Relaxed surfaces of NaMo2P3O12 (R-3c)

Miller indices refer to the conventional cell with roughly a = 8.6 Å, c = 22.1 Å. A slab's termination, or an adsorbate's site, needn't be the most stable one. Unless it was free, the lattice is the bulk crystal's, which may come from another functional.

A (01-12) slab with H2O added as an adsorbate (H2Mo8Na4O49P12), relaxed in r2SCAN with the first 53 atoms held:
75
Lattice="8.6455 0 0 0 8.9505 0 0 0 27.2234" pbc="T T F"
O 3.856 1.385 6.236
O 0.613 6.332 6.185
Na 0.37 8.451 6.691
O 1.544 1.442 7.323
P 1.22 5.712 7.383
O 2.771 5.858 7.395
P 3.099 1.113 7.458
O 0.942 4.188 7.496
O 3.074 8.558 7.893
O 7.67 0.799 8.114
Mo 0.09 2.548 8.058
O 5.399 5.361 8.123
Mo 4.218 6.945 8.093
O 7.042 3.526 8.407
O 5.845 8.092 8.388
O 3.566 1.944 8.699
O 0.686 6.424 8.668
P 6.791 0.068 9.17
P 6.153 4.519 9.175
O 0.622 2.392 9.932
O 6.02 1.122 9.962
O 6.997 5.487 10.008
O 3.707 6.804 9.979
O 5.191 3.823 10.125
O 7.688 8.264 10.142
Mo 4.319 1.98 10.477
Mo 8.635 6.449 10.496
O 3.476 0.196 11.004
O 0.898 4.697 11.015
O 2.748 3.085 11.131
P 1.222 3.223 11.099
O 1.557 7.593 11.09
P 3.093 7.69 11.09
Na 4.282 4.626 12.343
O 7.937 6.71 12.35
Na 8.605 0.145 12.381
O 4.976 2.232 12.37
O 0.654 2.539 12.353
O 3.614 7.012 12.373
P 5.545 1.548 13.624
O 7.071 1.686 13.592
P 7.416 6.031 13.633
O 5.88 6.129 13.633
O 5.221 0.074 13.709
O 7.799 4.575 13.72
Mo 8.642 2.791 14.247
Mo 4.312 7.273 14.227
O 0.868 0.948 14.598
O 3.365 5.457 14.581
O 8.03 6.918 14.744
O 2.674 8.234 14.715
O 4.944 2.379 14.791
O 1.697 3.649 14.762
P 2.463 4.705 15.546
P 1.81 0.229 15.554
O 7.934 2.823 16.081
O 4.962 7.291 16.085
O 2.697 1.239 16.324
O 1.502 5.605 16.32
O 3.344 3.962 16.597
O 1.079 8.34 16.608
Mo 4.379 2.201 16.658
O 7.252 5.186 16.659
Mo 8.524 6.737 16.675
P 7.371 3.731 17.209
O 5.218 0.577 17.257
O 7.082 7.9 17.292
P 5.54 8.008 17.349
O 5.872 3.293 17.421
Na 4.69 5.317 17.858
O 8.162 3.708 18.469
O 4.992 7.374 18.571
O 0.251 6.186 18.747
H 0.008 5.196 18.793
H 8.338 6.652 19.379
